Relaxed surfaces of CdAsPCs4Hg (R3m)

Miller indices refer to the conventional cell with roughly a = 6.3 Å, c = 29.7 Å. A slab's termination, or an adsorbate's site, needn't be the most stable one. Unless it was free, the lattice is the bulk crystal's, which may come from another functional.

A (10-11) slab (6 As, 6 Cd, 24 Cs, 6 Hg and 6 P atoms), relaxed in r2SCAN with the first 22 atoms held:
48
Lattice="10.4159 0 0 3.8073 12.0054 0 0 0 32.4643" pbc="T T F"
Cs 10.489 3.28 12.88
Cs 12.392 9.283 12.88
Hg 7.054 4.369 13.551
Hg 8.957 10.372 13.551
Cs 3.665 5.444 14.214
Cs 5.568 11.447 14.214
Cs 7.677 0.869 15.093
Cs 9.581 6.871 15.093
As 4.247 1.956 15.763
As 6.151 7.959 15.763
Cd 1.912 2.697 16.219
Cd 3.815 8.7 16.219
P 10.083 3.409 16.658
P 11.987 9.411 16.658
Cs 6.684 4.487 17.322
Cs 8.588 10.489 17.322
Cs 1.976 5.98 18.242
Cs 3.88 11.982 18.242
Hg 7.054 1.066 18.913
Hg 8.957 7.069 18.913
Cs 3.665 2.141 19.575
Cs 5.568 8.144 19.575
Cs 4.951 8.359 8.46
Cs 2.182 2.596 8.707
Hg 8.837 7.092 8.895
Cs 7.474 3.882 9.786
Cs 9.623 10.502 9.772
As 4.187 5.228 10.448
As 6.095 11.332 10.453
Cd 12.27 6.048 10.723
Cd 10.308 0.012 10.765
P 10.032 6.716 11.362
P 8.116 0.738 11.468
Cs 6.65 7.81 12.031
Cs 4.697 1.804 12.083
Cs 9.626 3.561 20.283
Cs 11.486 9.563 20.331
As 6.191 4.634 20.998
As 8.1 10.658 21.128
Cd 3.899 5.392 21.672
Cd 5.761 11.359 21.723
P 10.118 0.149 21.934
P 12.004 6.046 21.933
Cs 6.894 1.431 22.69
Cs 8.581 6.881 22.699
Cs 1.626 2.806 23.655
Hg 9.37 10.25 23.684
Cs 13.231 8.993 23.862

A (11-20) slab (4 As, 4 Cd, 16 Cs, 4 Hg and 4 P atoms), relaxed in r2SCAN with the first 16 atoms held:
32
Lattice="10.4159 0 0 -3.8073 10.2212 0 0 0 25.826" pbc="T T F"
Cs 8.585 1.258 11.339
Cs 2.877 3.012 11.339
P 6.276 4.278 11.339
Cd -1.896 5.114 11.339
As 0.44 5.984 11.339
Cs 3.87 7.261 11.339
Cs -2.046 8.937 11.339
Hg 1.343 10.2 11.339
Cd 0.008 0.003 14.487
As 2.344 0.873 14.487
Cs 5.773 2.151 14.487
Cs -0.142 3.827 14.487
Hg 3.246 5.089 14.487
Cs 6.681 6.369 14.487
Cs 0.973 8.122 14.487
P 4.372 9.388 14.487
Hg 3.045 3.334 6.986
Cs 5.73 6.258 7.863
Cs 1.095 8.173 8.099
Cd -3.71 10.159 8.143
As 2.439 0.868 8.322
Cs 5.986 1.903 8.273
Cs -0.164 3.704 8.301
P 4.449 9.416 8.485
P 6.353 4.306 17.341
As 0.536 5.978 17.504
Cs -2.068 8.814 17.525
Cs 4.082 7.013 17.553
Cs 2.998 3.063 17.727
Cd -1.807 5.049 17.683
Cs 7.634 1.147 17.963
Hg 1.141 8.444 18.84

A (10-11) slab (3 As, 3 Cd, 12 Cs, 3 Hg and 3 P atoms), relaxed in r2SCAN with the first 10 atoms held:
24
Lattice="6.2973 0 0 -3.1487 9.9286 0 0 0 31.8022" pbc="T T F"
Hg 0 5.403 12.889
Cs 0 1.848 13.551
Cs 3.149 7.055 14.431
As 3.149 3.457 15.101
Cd 3.149 1.007 15.557
P 0 8.581 15.996
Cs 0 5.015 16.66
Cs 0 0.076 17.58
Hg 3.149 6.401 18.251
Cs 3.149 2.846 18.913
Cs 3.149 1.438 8.068
Cs 0 6.058 9.192
As 0 2.415 9.772
Cd 3.149 9.844 10.072
P 3.149 7.524 10.694
Cs 3.149 4.01 11.358
Cs 0 9.056 12.191
Cs 0 8.069 19.746
As 0 4.473 20.449
Cd 0 1.998 20.939
P 3.149 9.567 21.29
Cs 3.149 6.07 22.152
Cs 3.149 0.844 23.177
Hg 0 3.877 23.475

A (0001) slab (2 As, 2 Cd, 8 Cs, 2 Hg and 2 P atoms), relaxed in r2SCAN with the first 8 atoms held:
16
Lattice="6.2973 0 0 -3.1487 5.4536 0 0 0 34.5592" pbc="T T F"
Cs 0 0 12.992
As 0 3.636 14.291
Cs 3.149 1.818 15.537
Hg 0 0 16.609
Cs 0 3.636 17.951
P 3.149 1.818 19.164
Cs 0 0 20.274
Cd 3.149 1.818 21.559
Cs 0 0 8.297
P 0 3.636 9.394
Cs 3.149 1.818 10.404
Cd 0 3.636 11.798
Cs 0 3.636 22.857
As 3.149 1.818 24.055
Cs 0 0 25.265
Hg 0 3.636 26.577

A (10-14) slab (3 As, 3 Cd, 12 Cs, 3 Hg and 3 P atoms), relaxed in r2SCAN with the first 10 atoms held:
24
Lattice="6.2973 0 0 0 12.1716 0 0 0 29.5234" pbc="T T F"
Cs 0 8.976 12.587
Cs 3.149 12.05 12.563
As 0 2.006 13.245
Cs 3.149 4.091 13.959
Cd 0 0.007 14.734
Hg 0 6.036 14.776
Cs 3.149 8.199 15.432
P 0 10.258 16.165
Cs 0 3.136 16.937
Cs 3.149 0.062 16.96
Cs 0 9.224 7.777
As 3.149 10.776 9.061
Cs 0 0.696 9.688
Hg 3.149 3.123 10.383
Cd 3.149 8.657 10.367
Cs 0 5.102 11.162
P 3.149 6.851 11.951
As 3.149 5.371 17.546
Cs 0 7.378 18.327
Cd 3.149 3.373 19.065
Cs 0 11.647 19.875
P 3.149 1.397 20.363
Hg 3.149 6.27 20.441
Cs 0 3.33 21.624
